Relaxed crystal structures

PtF4 (Cmce), relaxed in r2SCAN+rVV10:
{"group": "Cmce", "cell": {"a": 5.374, "b": 9.308, "c": 4.671}, "sites": [["Pt", "4a", 0, 0, 0], ["F", "8e", 0.25, 0.0928, 0.25], ["F", "8f", 0, 0.1535, 0.7279]]}

PtF4 (C2/c), no spin, relaxed in r2SCAN+rVV10:
{"group": "C2/c", "cell": {"a": 8.496, "b": 14.015, "c": 5.603, "beta": 123.79}, "sites": [["Pt", "8f", 0.7488, 0.9173, 0.5], ["F", "8f", 0.6579, 0.9662, 0.744], ["F", "8f", 0.8202, 0.8691, 0.2606], ["F", "8f", 0.8286, 0.8107, 0.7424], ["F", "4e", 0, 0.0225, 0.25], ["F", "4e", 0, 0.3557, 0.25]]}

PtF2 (Immm), relaxed in r2SCAN+rVV10:
{"group": "Immm", "cell": {"a": 2.731, "b": 3.296, "c": 8.356}, "sites": [["Pt", "2a", 0, 0, 0], ["F", "4j", 0.5, 0, 0.3554]]}

KF (Fm-3m), relaxed in r2SCAN+rVV10:
{"group": "Fm-3m", "cell": {"a": 5.28}, "sites": [["K", "4a", 0, 0, 0], ["F", "4b", 0.5, 0.5, 0.5]]}

KF2 (I4/mmm), relaxed in r2SCAN+rVV10:
{"group": "I4/mmm", "cell": {"a": 3.599, "c": 15.548}, "sites": [["K", "4e", 0, 0, 0.3531], ["F", "4e", 0, 0, 0.185], ["F", "4e", 0, 0, 0.0533]]}

K15F16 (I4/m), no spin, relaxed in r2SCAN+rVV10:
{"group": "I4/m", "cell": {"a": 8.287, "c": 36.816}, "sites": [["F", "4e", 0, 0, 0.022], ["F", "4e", 0, 0, 0.0779], ["F", "16i", 0.4003, 0.1995, 0.0705], ["K", "4e", 0, 0, 0.4304], ["K", "16i", 0.1003, 0.2999, 0.0691], ["K", "4e", 0, 0, 0.1459], ["K", "16i", 0.3999, 0.1994, 0.1416], ["F", "4e", 0, 0, 0.3591], ["F", "16i", 0.1003, 0.2997, 0.1416], ["F", "4e", 0, 0, 0.2161], ["F", "16i", 0.3995, 0.1994, 0.2139], ["K", "4e", 0, 0, 0.2872], ["K", "16i", 0.1007, 0.3009, 0.2141]]}

K35F37 (P-1), relaxed in r2SCAN+rVV10:
{"group": "P-1", "cell": {"a": 8.45, "b": 8.313, "c": 19.01, "alpha": 92.54, "beta": 82.52, "gamma": 90.64}, "sites": [["K", "1a", 0, 0, 0], ["K", "2i", 0.3972, 0.2014, -0.0004], ["K", "2i", 0.7982, 0.3993, 0.0008], ["F", "1e", 0.5, 0.5, 0], ["F", "2i", 0.0985, 0.3025, -0.0003], ["F", "2i", 0.3038, 0.8995, -0.0012], ["F", "2i", 0.9594, 1.0131, 0.1352], ["F", "2i", 0.3554, 0.2161, 0.1403], ["F", "2i", 0.7573, 0.4132, 0.1428], ["F", "2i", 0.1607, 0.6136, 0.1404], ["F", "2i", 0.563, 0.8127, 0.1416], ["K", "2i", 0.4594, 0.5146, 0.1425], ["K", "2i", 0.861, 0.7104, 0.1405], ["K", "2i", 0.2638, 0.9126, 0.1379], ["K", "2i", 0.6542, 0.1153, 0.1409], ["K", "2i", 0.0573, 0.3159, 0.1398], ["K", "2i", 0.9213, 1.0268, 0.2688], ["K", "2i", 0.312, 0.2322, 0.2811], ["K", "2i", 0.7164, 0.4248, 0.2868], ["K", "2i", 0.1175, 0.6241, 0.2819], ["K", "2i", 0.5296, 0.8274, 0.2828], ["F", "2i", 0.4171, 0.5312, 0.2854], ["F", "2i", 0.823, 0.7249, 0.282], ["F", "2i", 0.2221, 0.9256, 0.2751], ["F", "2i", 0.6047, 0.1308, 0.281], ["F", "2i", 0.0161, 0.3277, 0.2813], ["F", "2i", 0.8157, 1.0635, 0.3933], ["F", "2i", 0.2587, 0.2399, 0.4243], ["F", "2i", 0.6695, 0.4504, 0.4299], ["F", "2i", 0.0778, 0.641, 0.425], ["F", "2i", 0.4836, 0.8383, 0.4284], ["K", "2i", 0.371, 0.539, 0.4282], ["K", "2i", 0.7829, 0.7511, 0.4267], ["K", "2i", 0.2097, 0.9262, 0.4076], ["K", "2i", 0.5446, 0.1562, 0.4297], ["K", "2i", -0.0353, 0.3374, 0.4278], ["F", "2i", 0.9416, 1.0205, 0.4683]]}

KF (Fm-3m), no spin, relaxed in r2SCAN+rVV10:
{"group": "Fm-3m", "cell": {"a": 5.28}, "sites": [["K", "4a", 0, 0, 0], ["F", "4b", 0.5, 0.5, 0.5]]}

KF (Cmmm), no spin, relaxed in r2SCAN+rVV10:
{"group": "Cmmm", "cell": {"a": 26.305, "b": 5.241, "c": 21.312}, "sites": [["K", "2a", 0, 0, 0], ["F", "2b", 0.5, 0, 0], ["F", "4k", 0, 0, 0.1213], ["K", "8o", 0.1016, 0, 0.1301], ["F", "8o", 0.2002, 0, 0.1295], ["K", "8o", 0.2997, 0, 0.1281], ["F", "8o", 0.3986, 0, 0.1314], ["K", "4l", 0, 0.5, 0.1213], ["K", "4k", 0, 0, 0.2491], ["F", "8o", 0.0998, 0, 0.2517], ["K", "8o", 0.2001, 0, 0.2525], ["F", "8o", 0.3, 0, 0.2516], ["K", "8o", 0.4003, 0, 0.2527], ["F", "4l", 0, 0.5, 0.25], ["F", "4k", 0, 0, 0.3746], ["K", "8o", 0.0998, 0, 0.376], ["F", "8o", 0.2, 0, 0.3762], ["K", "8o", 0.3, 0, 0.376], ["F", "8o", 0.4, 0, 0.3765], ["K", "4l", 0, 0.5, 0.3751], ["K", "2d", 0, 0, 0.5], ["F", "4h", 0.0998, 0, 0.5], ["K", "4h", 0.1999, 0, 0.5], ["F", "4h", 0.2999, 0, 0.5], ["K", "4h", 0.4, 0, 0.5], ["F", "2c", 0.5, 0, 0.5]]}

K35PtF39 (P4/m), relaxed in r2SCAN+rVV10:
{"group": "P4/m", "cell": {"a": 8.327, "c": 20.794}, "sites": [["Pt", "1a", 0, 0, 0], ["F", "4j", 0.2325, 0.0151, 0], ["F", "2g", 0, 0, 0.0944], ["F", "8l", 0.3933, 0.2038, 0.1247], ["K", "2h", 0.5, 0.5, 0.121], ["K", "8l", 0.1045, 0.3172, 0.114], ["K", "2g", 0, 0, 0.2451], ["K", "8l", 0.4006, 0.1998, 0.2471], ["F", "2h", 0.5, 0.5, 0.2474], ["F", "8l", 0.0985, 0.2964, 0.2438], ["F", "2g", 0, 0, 0.3714], ["F", "8l", 0.4002, 0.1992, 0.3737], ["K", "2h", 0.5, 0.5, 0.3736], ["K", "8l", 0.1005, 0.2997, 0.3724], ["K", "1b", 0, 0, 0.5], ["K", "4k", 0.4005, 0.1995, 0.5], ["F", "1d", 0.5, 0.5, 0.5], ["F", "4k", 0.1002, 0.299, 0.5]]}

K35PtF39 (P4/m), no spin, relaxed in r2SCAN+rVV10:
{"group": "P4/m", "cell": {"a": 8.325, "c": 21.024}, "sites": [["Pt", "1a", 0, 0, 0], ["F", "4j", 0.0734, 0.2213, 0], ["F", "2g", 0, 0, 0.0934], ["F", "8l", 0.3926, 0.203, 0.1283], ["K", "2h", 0.5, 0.5, 0.1235], ["K", "8l", 0.1042, 0.3173, 0.1184], ["K", "2g", 0, 0, 0.2485], ["K", "8l", 0.4007, 0.2, 0.2496], ["F", "2h", 0.5, 0.5, 0.2496], ["F", "8l", 0.0985, 0.2962, 0.2469], ["F", "2g", 0, 0, 0.373], ["F", "8l", 0.4001, 0.1994, 0.375], ["K", "2h", 0.5, 0.5, 0.3747], ["K", "8l", 0.1005, 0.2999, 0.3739], ["K", "1b", 0, 0, 0.5], ["K", "4k", 0.4004, 0.1996, 0.5], ["F", "1d", 0.5, 0.5, 0.5], ["F", "4k", 0.1001, 0.2992, 0.5]]}

K6F7 (P-1), relaxed in r2SCAN+rVV10:
{"group": "P-1", "cell": {"a": 22.217, "b": 3.722, "c": 20.434, "alpha": 89.73, "beta": 62.93, "gamma": 89.99}, "sites": [["F", "2i", 0.8155, 0.0847, 0.0415], ["F", "2i", 0.9833, 0.0839, 0.0405], ["F", "2i", 0.1511, 0.0833, 0.0398], ["F", "2i", 0.7719, 0.2687, 0.1489], ["F", "2i", 0.9388, 0.2686, 0.1483], ["F", "2i", 0.1061, 0.269, 0.1471], ["F", "2i", 0.2784, 0.2599, 0.1341], ["F", "2i", 0.4453, 0.2593, 0.1335], ["F", "2i", 0.6108, 0.2594, 0.1359], ["K", "2i", 0.0291, 0.7612, 0.1316], ["K", "2i", 0.1969, 0.7604, 0.1313], ["K", "2i", 0.3628, 0.7595, 0.1317], ["K", "2i", 0.529, 0.7593, 0.1326], ["K", "2i", 0.6943, 0.7596, 0.1334], ["K", "2i", 0.8619, 0.7612, 0.1325], ["K", "2i", 0.7141, 0.2553, 0.2882], ["K", "2i", 0.8803, 0.2554, 0.2881], ["K", "2i", 0.0472, 0.2554, 0.2863], ["K", "2i", 0.2175, 0.2559, 0.278], ["K", "2i", 0.3849, 0.2558, 0.2776], ["K", "2i", 0.5511, 0.2558, 0.2798], ["F", "2i", 0.9657, 0.7558, 0.2829], ["F", "2i", 0.1339, 0.7559, 0.279], ["F", "2i", 0.3018, 0.7559, 0.2766], ["F", "2i", 0.4684, 0.7558, 0.2774], ["F", "2i", 0.6335, 0.7557, 0.2813], ["F", "2i", 0.7989, 0.7557, 0.2839], ["F", "2i", 0.6536, 0.2517, 0.4319], ["F", "2i", 0.8199, 0.2517, 0.4325], ["F", "2i", 0.9874, 0.2518, 0.43], ["F", "2i", 0.1566, 0.252, 0.4243], ["F", "2i", 0.3238, 0.252, 0.4234], ["F", "2i", 0.4895, 0.2519, 0.4261], ["K", "2i", 0.904, 0.7518, 0.4303], ["K", "2i", 0.073, 0.752, 0.4255], ["K", "2i", 0.2408, 0.7521, 0.4223], ["K", "2i", 0.4073, 0.752, 0.4232], ["K", "2i", 0.5715, 0.7518, 0.4282], ["K", "2i", 0.7371, 0.7517, 0.4314]]}

K35F39 (P2/m), no spin, relaxed in r2SCAN+rVV10:
{"group": "P2/m", "cell": {"a": 18.611, "b": 3.708, "c": 22.798, "beta": 113.8}, "sites": [["F", "2m", 0.1336, 0, 0.0334], ["F", "2m", 0.9361, 0, 0.0371], ["F", "2m", 0.019, 0, 0.1291], ["F", "2m", 0.2195, 0, 0.1285], ["F", "2m", 0.4117, 0, 0.1189], ["F", "2m", 0.6111, 0, 0.1189], ["F", "2m", 0.8112, 0, 0.121], ["K", "2n", 0.1103, 0.5, 0.1143], ["K", "2n", 0.9081, 0.5, 0.1161], ["K", "2n", 0.3124, 0.5, 0.1173], ["K", "2n", 0.5111, 0.5, 0.1173], ["K", "2n", 0.7109, 0.5, 0.1182], ["K", "2m", 0.0768, 0, 0.2506], ["K", "2m", 0.2759, 0, 0.2502], ["K", "2m", 0.4736, 0, 0.2448], ["K", "2m", 0.6738, 0, 0.2446], ["K", "2m", 0.8747, 0, 0.2457], ["F", "2n", 0.1747, 0.5, 0.2464], ["F", "2n", 0.9747, 0.5, 0.2459], ["F", "2n", 0.3738, 0.5, 0.245], ["F", "2n", 0.5731, 0.5, 0.2437], ["F", "2n", 0.7736, 0.5, 0.2447], ["F", "2m", 0.1387, 0, 0.3759], ["F", "2m", 0.3383, 0, 0.3755], ["F", "2m", 0.5365, 0, 0.3718], ["F", "2m", 0.7364, 0, 0.3715], ["F", "2m", 0.9374, 0, 0.3732], ["K", "2n", 0.2381, 0.5, 0.375], ["K", "2n", 0.0372, 0.5, 0.3738], ["K", "2n", 0.4375, 0.5, 0.373], ["K", "2n", 0.6363, 0.5, 0.3711], ["K", "2n", 0.8367, 0.5, 0.3718], ["K", "1c", 0, 0, 0.5], ["K", "2m", 0.2008, 0, 0.502], ["K", "2m", 0.4007, 0, 0.5015], ["F", "2n", 0.1004, 0.5, 0.5009], ["F", "2n", 0.3009, 0.5, 0.5018], ["F", "1h", 0.5, 0.5, 0.5]]}

K35F39 (P2/m), relaxed in r2SCAN+rVV10:
{"group": "P2/m", "cell": {"a": 18.612, "b": 3.708, "c": 22.791, "beta": 113.8}, "sites": [["F", "2m", 0.1336, 0, 0.0334], ["F", "2m", 0.9361, 0, 0.0371], ["F", "2m", 0.0192, 0, 0.1291], ["F", "2m", 0.2196, 0, 0.1284], ["F", "2m", 0.4117, 0, 0.1188], ["F", "2m", 0.6112, 0, 0.1187], ["F", "2m", 0.8113, 0, 0.121], ["K", "2n", 0.1104, 0.5, 0.1143], ["K", "2n", 0.9082, 0.5, 0.1161], ["K", "2n", 0.3125, 0.5, 0.1172], ["K", "2n", 0.5111, 0.5, 0.1171], ["K", "2n", 0.711, 0.5, 0.118], ["K", "2m", 0.0769, 0, 0.2506], ["K", "2m", 0.276, 0, 0.2502], ["K", "2m", 0.4736, 0, 0.2447], ["K", "2m", 0.6738, 0, 0.2445], ["K", "2m", 0.8748, 0, 0.2457], ["F", "2n", 0.1748, 0.5, 0.2464], ["F", "2n", 0.9747, 0.5, 0.2458], ["F", "2n", 0.3739, 0.5, 0.245], ["F", "2n", 0.5731, 0.5, 0.2435], ["F", "2n", 0.7736, 0.5, 0.2446], ["F", "2m", 0.1388, 0, 0.3759], ["F", "2m", 0.3384, 0, 0.3754], ["F", "2m", 0.5365, 0, 0.3718], ["F", "2m", 0.7364, 0, 0.3714], ["F", "2m", 0.9374, 0, 0.3732], ["K", "2n", 0.2382, 0.5, 0.3751], ["K", "2n", 0.0373, 0.5, 0.3738], ["K", "2n", 0.4375, 0.5, 0.373], ["K", "2n", 0.6363, 0.5, 0.371], ["K", "2n", 0.8367, 0.5, 0.3717], ["K", "1c", 0, 0, 0.5], ["K", "2m", 0.2008, 0, 0.5021], ["K", "2m", 0.4007, 0, 0.5015], ["F", "2n", 0.1004, 0.5, 0.501], ["F", "2n", 0.3009, 0.5, 0.5019], ["F", "1h", 0.5, 0.5, 0.5]]}

K35F39 (P2/m), relaxed in r2SCAN:
{"group": "P2/m", "cell": {"a": 18.731, "b": 3.734, "c": 23.138, "beta": 113.87}, "sites": [["F", "2m", 0.1331, 0, 0.0334], ["F", "2m", 0.9337, 0, 0.037], ["F", "2m", 0.0161, 0, 0.1287], ["F", "2m", 0.2175, 0, 0.129], ["F", "2m", 0.4123, 0, 0.1234], ["F", "2m", 0.6115, 0, 0.1238], ["F", "2m", 0.8104, 0, 0.1243], ["K", "2n", 0.1086, 0.5, 0.1146], ["K", "2n", 0.9063, 0.5, 0.1176], ["K", "2n", 0.3127, 0.5, 0.1208], ["K", "2n", 0.5118, 0.5, 0.1223], ["K", "2n", 0.7108, 0.5, 0.1226], ["K", "2m", 0.0753, 0, 0.25], ["K", "2m", 0.2745, 0, 0.2504], ["K", "2m", 0.4739, 0, 0.2479], ["K", "2m", 0.6743, 0, 0.2482], ["K", "2m", 0.8745, 0, 0.2477], ["F", "2n", 0.1734, 0.5, 0.2464], ["F", "2n", 0.9738, 0.5, 0.2467], ["F", "2n", 0.3735, 0.5, 0.247], ["F", "2n", 0.5736, 0.5, 0.2473], ["F", "2n", 0.7738, 0.5, 0.2477], ["F", "2m", 0.1376, 0, 0.3749], ["F", "2m", 0.3374, 0, 0.375], ["F", "2m", 0.5368, 0, 0.3739], ["F", "2m", 0.737, 0, 0.374], ["F", "2m", 0.9373, 0, 0.3742], ["K", "2n", 0.2371, 0.5, 0.3743], ["K", "2n", 0.0367, 0.5, 0.3738], ["K", "2n", 0.4372, 0.5, 0.374], ["K", "2n", 0.6369, 0.5, 0.3736], ["K", "2n", 0.8371, 0.5, 0.3737], ["K", "1c", 0, 0, 0.5], ["K", "2m", 0.2, 0, 0.5004], ["K", "2m", 0.4002, 0, 0.5004], ["F", "2n", 0.0999, 0.5, 0.5], ["F", "2n", 0.3001, 0.5, 0.5002], ["F", "1h", 0.5, 0.5, 0.5]]}

K35F39 (I4/mmm), relaxed in r2SCAN+rVV10:
{"group": "I4/mmm", "cell": {"a": 3.719, "c": 195.603}, "sites": [["F", "2a", 0, 0, 0], ["K", "4e", 0, 0, 0.0135], ["F", "4e", 0, 0, 0.027], ["K", "4e", 0, 0, 0.0405], ["F", "4e", 0, 0, 0.0541], ["K", "4e", 0, 0, 0.0676], ["F", "4e", 0, 0, 0.0811], ["K", "4e", 0, 0, 0.0946], ["F", "4e", 0, 0, 0.1081], ["K", "4e", 0, 0, 0.1216], ["F", "4e", 0, 0, 0.1351], ["K", "4e", 0, 0, 0.1487], ["F", "4e", 0, 0, 0.1622], ["K", "4e", 0, 0, 0.1757], ["F", "4e", 0, 0, 0.1891], ["K", "4e", 0, 0, 0.2025], ["F", "4e", 0, 0, 0.2154], ["F", "4e", 0, 0, 0.226], ["F", "4e", 0, 0, 0.2343], ["F", "4e", 0, 0, 0.2448], ["K", "4e", 0, 0, 0.258], ["K", "4e", 0, 0, 0.2827], ["F", "4e", 0, 0, 0.297], ["K", "4e", 0, 0, 0.3107], ["F", "4e", 0, 0, 0.3243], ["K", "4e", 0, 0, 0.3378], ["F", "4e", 0, 0, 0.3513], ["K", "4e", 0, 0, 0.3649], ["F", "4e", 0, 0, 0.3784], ["K", "4e", 0, 0, 0.3919], ["F", "4e", 0, 0, 0.4054], ["K", "4e", 0, 0, 0.4189], ["F", "4e", 0, 0, 0.4324], ["K", "4e", 0, 0, 0.4459], ["F", "4e", 0, 0, 0.4595], ["K", "4e", 0, 0, 0.473], ["F", "4e", 0, 0, 0.4865], ["K", "2b", 0, 0, 0.5]]}

K35F39 (P-1), relaxed in r2SCAN+rVV10:
{"group": "P-1", "cell": {"a": 8.345, "b": 8.3, "c": 20.714, "alpha": 92.35, "beta": 83.05, "gamma": 90.23}, "sites": [["K", "1a", 0, 0, 0], ["K", "2i", 0.3999, 0.2, -0.0003], ["K", "2i", 0.8003, 0.3999, -0.0003], ["F", "1e", 0.5, 0.5, 0], ["F", "2i", 0.1001, 0.3, -0.0002], ["F", "2i", 0.3003, 0.8999, 0], ["F", "2i", 0.9613, 0.013, 0.1279], ["F", "2i", 0.3615, 0.213, 0.1281], ["F", "2i", 0.7621, 0.4129, 0.1277], ["F", "2i", 0.1605, 0.6127, 0.129], ["F", "2i", 0.5622, 0.8134, 0.1289], ["K", "2i", 0.4609, 0.5137, 0.1288], ["K", "2i", 0.8613, 0.7131, 0.1291], ["K", "2i", 0.2619, 0.9123, 0.1289], ["K", "2i", 0.6606, 0.1133, 0.1288], ["K", "2i", 0.0621, 0.3128, 0.1288], ["K", "2i", 0.9221, 0.0255, 0.2551], ["K", "2i", 0.323, 0.226, 0.2567], ["K", "2i", 0.7249, 0.4261, 0.255], ["K", "2i", 0.12, 0.6249, 0.2581], ["K", "2i", 0.5252, 0.8274, 0.2581], ["F", "2i", 0.4231, 0.5271, 0.2574], ["F", "2i", 0.8221, 0.7263, 0.2596], ["F", "2i", 0.2226, 0.925, 0.2574], ["F", "2i", 0.6218, 0.128, 0.259], ["F", "2i", 0.0228, 0.3244, 0.259], ["F", "2i", 0.8718, 0.0425, 0.3794], ["F", "2i", 0.2851, 0.2388, 0.383], ["F", "2i", 0.7006, 0.4344, 0.3794], ["F", "2i", 0.0807, 0.6373, 0.3853], ["F", "2i", 0.4883, 0.8406, 0.3853], ["K", "2i", 0.376, 0.5434, 0.3849], ["K", "2i", 0.7821, 0.7398, 0.3932], ["K", "2i", 0.1932, 0.9344, 0.3849], ["K", "2i", 0.5744, 0.1446, 0.3907], ["K", "2i", 0.9912, 0.3346, 0.3906], ["F", "2i", 0.9528, 0.0158, 0.4686], ["F", "2i", 0.566, 0.4782, 0.4685]]}
